Relaxed structures: amorphous Co65B20Fe15

A learned potential made each cell by melting and quenching, and DFT then relaxed it at 0 K.

A cell of the glass, with its volume free (B20Co64Fe15), relaxed in r2SCAN:
99
Lattice="9.9351 0 0 0 9.9351 0 0 0 9.9351" pbc="T T T"
Co 1.759 2.981 0.095
Co 9.853 9.21 0.245
Fe 7.923 0.528 0.412
Co 7.858 5.823 0.438
B 6.317 7.179 0.474
Co 3.859 0.137 0.637
Fe 9.671 4.172 0.672
Co 4.053 6.591 0.878
B 1.783 9.649 0.931
Co 7.683 2.941 1.014
B 5.683 1.261 1.246
B 2.235 1.371 1.163
Fe 5.785 4.847 1.152
Co 3.899 2.451 1.293
Co 1.82 5.251 1.297
Co 6.076 9.145 1.256
Co 0.144 1.48 1.387
Co 1.428 7.797 1.644
Fe 8.331 7.805 1.671
B 9.756 6.128 1.76
Co 6.215 6.932 2.375
Co 3.758 8.311 2.414
Co 3.725 4.349 2.642
Fe 7.44 1.165 2.685
Co 1.721 2.792 2.705
Co 5.797 2.927 2.748
Co 8.056 5.13 2.727
Co 1.984 0.246 2.841
Co 9.366 9.55 2.79
B 4.463 6.198 2.873
Co 4.822 0.428 2.989
Co 9.042 2.912 3.012
Co 0.495 4.765 3.134
Co 2.463 6.356 3.397
B 1.816 8.238 3.527
Co 6.852 9.027 3.477
B 0.354 1.29 3.605
Co 0.001 7.143 3.559
Co 3.714 2.226 3.892
Fe 5.993 5.049 3.952
Fe 5 7.527 4.423
B 3.998 5.477 4.479
Co 7.456 6.876 4.521
B 8.63 8.589 4.533
Co 7.43 3.221 4.682
Co 2.4 4.204 4.729
B 0.998 5.774 4.746
Co 3.186 9.173 4.691
Co 6.185 1.329 4.825
Fe 0.662 9.293 4.847
Co 8.618 0.982 4.918
Co 0.234 3.026 5.033
Co 8.857 5.102 5.043
B 5.145 9.55 4.974
Co 1.844 1.405 5.114
Fe 4.875 3.539 5.476
Fe 2.69 6.786 5.777
Co 6.907 9.068 5.75
Fe 9.886 7.239 5.966
Co 4.145 1.109 6.051
B 2.955 2.754 6.185
Co 5.025 5.965 6.227
B 8.909 9.23 6.189
Co 7.035 4.814 6.483
Co 0.747 4.918 6.545
Co 4.604 8.312 6.699
Fe 8.632 2.891 6.844
Co 2.064 9.094 6.845
B 5.75 0.311 6.915
Co 0.235 0.84 6.892
Co 7.694 7.341 6.904
B 2.423 1.217 7.094
Co 3.112 4.549 7.098
Co 6.19 2.34 7.195
Co 1.31 2.862 7.488
Co 7.858 0.385 7.615
Co 1.446 6.961 7.741
B 6.341 8.797 7.781
Co 5.235 4.323 8.044
Fe 8.974 5.803 8.019
Co 9.808 8.67 7.981
Co 3.74 6.502 8.239
Co 3.803 9.926 8.159
Co 3.691 2.369 8.346
B 9.743 3.88 8.426
Fe 6.281 6.317 8.468
Co 7.639 3.993 8.749
B 7.41 1.985 8.795
Co 1.454 4.924 8.818
Fe 1.618 0.783 9.032
Co 5.876 0.56 9.068
Co 9.4 1.997 9.081
Co 4.981 8.214 9.265
Co 7.666 8.262 9.265
Co 2.424 8.406 9.383
Co 5.676 2.79 9.776
Co 3.641 4.469 9.761
B 2.259 6.509 9.77
Co 0.167 6.842 9.833

A cell of the glass, with its volume free (B20Co66Fe15), relaxed in r2SCAN:
101
Lattice="10.0226 0 0 0 10.0226 0 0 0 10.0226" pbc="T T T"
Fe 8.665 7.452 0.17
Co 6.242 1.645 0.513
Fe 5.402 3.731 0.56
Co 7.547 5.334 0.724
Co 1.028 7.531 0.675
Co 8.592 1.556 0.838
Co 3.481 7.73 0.797
Co 3.437 2.469 1.132
Co 3.287 5.185 1.117
Co 7.08 9.518 1.12
Co 4.631 0.026 1.219
Co 9.674 9.488 1.166
Co 9.503 3.758 1.336
Fe 2.2 9.69 1.255
Co 1.04 1.75 1.378
Co 5.79 7.551 1.402
B 5.61 5.523 1.503
Co 1.61 4.004 2.085
Co 9.539 6.153 2.105
Co 7.081 3.319 2.327
B 7.169 1.289 2.367
Co 7.832 7.789 2.49
Co 5.18 1.812 2.683
Co 1.919 6.687 2.722
Co 4.762 4.115 2.786
B 8.524 4.601 2.808
Fe 4.339 6.36 2.937
Co 3.956 8.557 2.973
Fe 9.225 2.399 3.141
B 3.105 2.899 3.099
Co 0.057 8.178 3.116
Co 8.455 0.004 3.228
Co 6.829 5.662 3.217
Co 0.665 0.523 3.267
Co 6.042 9.586 3.309
Fe 3.132 0.831 3.368
Fe 0.339 4.883 3.933
Co 2.773 4.692 4.029
B 6.159 3.77 4.209
Co 2.03 8.71 4.169
Co 6.858 1.775 4.409
B 4.967 0.855 4.544
Co 8.151 3.904 4.64
Fe 5.899 7.501 4.612
Co 8.33 7.348 4.74
Co 1.734 2.584 4.794
Co 4.334 2.779 4.805
Co 3.155 6.802 4.911
B 1.646 0.552 4.959
Co 5.006 5.197 5.145
Co 0.702 6.897 5.167
Co 9.475 1.567 5.274
B 7.055 5.495 5.28
Co 4.215 9.175 5.253
Fe 7.555 9.569 5.369
B 10.001 3.513 5.478
Co 0.06 9.203 5.454
B 3.366 1.07 5.556
B 3.358 4.255 5.892
Co 1.411 4.768 6.202
Co 8.939 5.618 6.212
B 7.603 1.597 6.335
Co 6.309 3.395 6.276
B 4.449 7.364 6.359
Co 5.591 1.044 6.476
Co 2.269 8.174 6.604
Co 1.611 0.61 6.897
Co 5.969 8.596 6.904
Co 3.183 2.578 7.008
Co 8.583 3.307 6.99
Co 6.178 6.147 7.019
B 4.781 4.314 7.225
Co 3.487 5.816 7.164
Co 9.152 0.559 7.284
Fe 8.451 8.014 7.289
B 7.206 0.033 7.448
Co 0.777 2.719 7.444
B 0.489 9.015 7.474
Fe 3.763 9.998 7.486
B 10.004 4.645 7.914
Fe 0.622 6.811 7.858
B 1.732 4.844 8.182
Co 7.299 1.818 8.428
Co 8.198 5.756 8.433
Co 4.238 7.847 8.388
Co 4.973 2.243 8.52
Co 6.504 4.109 8.559
Co 1.974 8.867 8.903
Co 3.59 4.066 8.964
Co 5.674 9.929 8.957
Co 6.654 7.744 9.083
B 9.983 8.738 9.144
Co 8.195 9.703 9.221
Co 0.387 0.865 9.271
Co 2.764 1.292 9.271
Co 8.797 3.425 9.265
Co 2.547 6.34 9.254
Fe 5.165 5.935 9.424
B 3.733 9.454 9.595
Fe 1.414 3.339 9.66
Fe 0.242 5.445 9.916

A cell of the glass, with its volume free (B20Co64Fe15), relaxed in r2SCAN:
99
Lattice="9.9311 0 0 0 9.9311 0 0 0 9.9311" pbc="T T T"
Co 5.495 0.488 0.038
Co 0.313 1.218 0.277
B 3.031 3.877 0.266
Co 6.518 2.757 0.451
Co 7.88 0.775 0.731
Co 6.212 6.931 0.781
Fe 8.54 6.852 0.825
Co 0.469 3.708 0.975
B 5.914 4.774 1.136
B 2.848 6.571 1.136
Fe 4.026 8.361 1.187
Co 7.98 4.576 1.307
Co 2.289 2.314 1.482
Co 0.93 7.159 1.503
Co 4.476 3.355 1.807
Co 3.964 0.748 1.855
B 5.913 1.536 1.918
Co 9.035 9.108 1.961
Fe 1.67 9.516 2.013
Co 8.772 2.416 2.094
Fe 2.251 4.804 2.115
B 0.644 1.507 2.236
Co 4.479 5.852 2.188
Co 6.145 9.307 2.189
Co 9.865 5.411 2.577
B 5.236 7.561 2.655
B 8.963 7.247 2.804
Co 6.694 3.245 2.953
Fe 7.004 6.109 3.01
Fe 2.619 7.281 3.141
Co 7.37 0.899 3.412
B 8.524 4.203 3.422
Co 0.697 3.171 3.528
Fe 9.732 0.486 3.818
Co 2.122 1.193 3.826
Fe 4.839 1.706 3.831
B 3.346 5.377 3.805
Co 3.999 9.152 3.763
Co 3.048 3.373 3.951
Co 0.47 7.95 4.042
B 6.018 8.149 4.038
Co 7.943 8.534 4.038
Fe 5.18 4.388 4.229
B 2.015 9.186 4.247
Co 4.584 6.812 4.447
Co 1.418 5.463 4.523
Co 8.496 2.514 4.602
Co 8.881 6.166 4.581
Co 7.323 4.526 5.082
Co 6.019 9.848 5.097
B 0.459 1.862 5.27
Co 6.749 6.953 5.634
Co 2.431 7.63 5.574
Fe 3.407 0.688 5.719
Fe 6.454 2.194 5.74
Co 9.77 4.067 5.664
B 0.486 6.723 5.829
Co 8.274 0.487 5.852
Co 3.399 5.114 5.85
Co 4.307 2.927 6.037
Co 0.908 9.763 5.95
Co 8.872 8.092 6.136
Co 1.914 2.954 6.236
Co 4.652 8.438 6.307
B 4.822 6.437 6.356
Co 5.805 4.764 6.746
Fe 8.51 5.706 6.94
Co 9.882 1.801 7.246
Co 1.361 5.256 7.186
Co 7.945 3.392 7.256
Co 6.82 9.031 7.272
B 1.926 1.21 7.491
Co 2.766 9.14 7.519
Fe 4.938 0.677 7.636
B 3.35 2.179 7.628
B 0.004 3.765 7.649
Co 0.838 7.699 7.584
Co 3.309 6.736 7.687
Fe 6.097 6.883 7.995
Co 8.982 9.61 7.968
Co 5.673 2.941 8.079
Co 3.518 4.226 8.131
B 0.995 0.009 8.258
Co 7.32 1.275 8.289
Co 8.463 7.36 8.486
Co 1.536 3.001 8.836
Co 4.674 8.502 8.879
Co 6.879 4.936 9.082
Co 9.411 5.06 9.126
Co 8.708 2.829 9.433
B 0.375 6.886 9.419
Co 2.351 7.829 9.531
Co 3.934 2.184 9.575
Co 1.829 5.437 9.648
Co 2.58 0.271 9.738
B 4.949 3.961 9.735
Fe 4.328 5.964 9.69
Co 7.162 8.777 9.718
Co 0.198 8.859 9.83

A cell of the glass, with its volume free (B20Co66Fe15), relaxed in r2SCAN:
101
Lattice="10.0278 0 0 0 10.0278 0 0 0 10.0278" pbc="T T T"
Co 9.121 1.399 0.234
Co 4.942 9.767 0.156
Co 7.732 5.769 0.297
B 7.086 2.088 0.42
Co 2.436 9.122 0.358
Fe 8.734 3.641 0.633
Co 6.076 7.643 0.554
Co 9.857 9.059 0.642
Fe 7.364 9.899 0.705
Co 1.223 3.17 0.866
Co 6.114 3.985 0.951
B 2.422 5.106 0.992
Co 3.224 1.359 1.063
Co 0.064 5.36 1.162
Fe 1.526 7.148 1.31
Co 4.333 5.726 1.687
Co 1.056 0.647 1.773
Co 5.653 1.662 1.845
Co 3.664 3.465 1.856
Co 8.273 7.616 1.882
Fe 4.031 8.089 2.005
B 4.558 0.056 2.085
B 9.831 2.197 2.138
B 2.036 8.991 2.291
Co 7.814 2.489 2.453
Co 8.768 0.27 2.567
Fe 7.905 5.158 2.665
Co 6.149 6.767 2.727
Co 6.388 9.16 2.666
Co 2.022 5.099 2.873
Co 1.856 2.362 3.022
Co 0.168 8.623 2.963
Co 5.564 4.099 3.223
Co 0.003 6.404 3.244
Co 9.958 3.943 3.267
Co 3.137 0.134 3.458
B 5.217 0.611 3.624
Co 2.274 7.635 3.706
B 6.108 2.202 3.789
B 3.531 4.218 3.775
Co 4.146 6.241 4.024
Co 4.08 2.324 4.159
Fe 8.046 8.118 4.334
Fe 7.353 0.64 4.384
Co 9.605 1.817 4.387
Co 7.795 3.544 4.515
Fe 4.918 8.554 4.496
Co 0.984 10 4.598
Co 6.419 5.643 4.739
B 2.376 1.48 4.902
Co 1.921 3.412 5.007
Co 8.787 5.823 5.006
Fe 1.636 5.745 5.153
Co 0.442 7.788 5.244
Co 5.881 3.168 5.63
Co 5.414 0.794 5.664
Co 3.923 4.66 5.752
Co 9.685 3.766 5.873
Co 3.102 9.956 5.926
Co 3.036 7.48 5.995
B 7.267 6.959 6.086
Fe 8.957 9.999 6.091
Co 5.3 6.726 6.431
Co 0.977 1.668 6.634
Co 3.684 2.296 6.601
B 0.033 5.671 6.569
B 4.645 8.768 6.588
Fe 8.039 2.31 6.706
Co 6.768 8.93 6.676
Co 7.422 4.93 6.838
Fe 9.035 7.437 6.951
Co 0.976 9.247 6.989
Co 1.491 4.317 7.144
B 5.821 2.068 7.394
B 2.623 0.813 7.643
B 3.33 3.927 7.693
Co 5.285 4.075 7.675
Co 1.271 6.864 7.661
Co 4.737 0.327 7.843
Co 3.463 5.941 7.776
B 9.273 1.087 8.018
Fe 2.936 8.689 8.167
Co 9.246 5.043 8.323
Co 7.247 6.98 8.283
Co 5.042 7.898 8.424
Co 7.128 0.968 8.538
Co 8.854 9.214 8.515
Co 0.015 2.897 8.569
Co 2.382 2.538 8.751
Co 7.294 3.439 8.808
B 6.7 8.999 8.9
Co 1.035 0.545 9.03
B 0.938 8.463 9.032
B 3.275 0.658 9.26
Co 1.497 5.053 9.299
Co 5.591 5.644 9.302
Fe 5.073 2.196 9.488
Co 9.668 6.99 9.534
Fe 3.764 4.212 9.712
Co 3.434 6.853 9.895
B 7.987 8.022 9.935
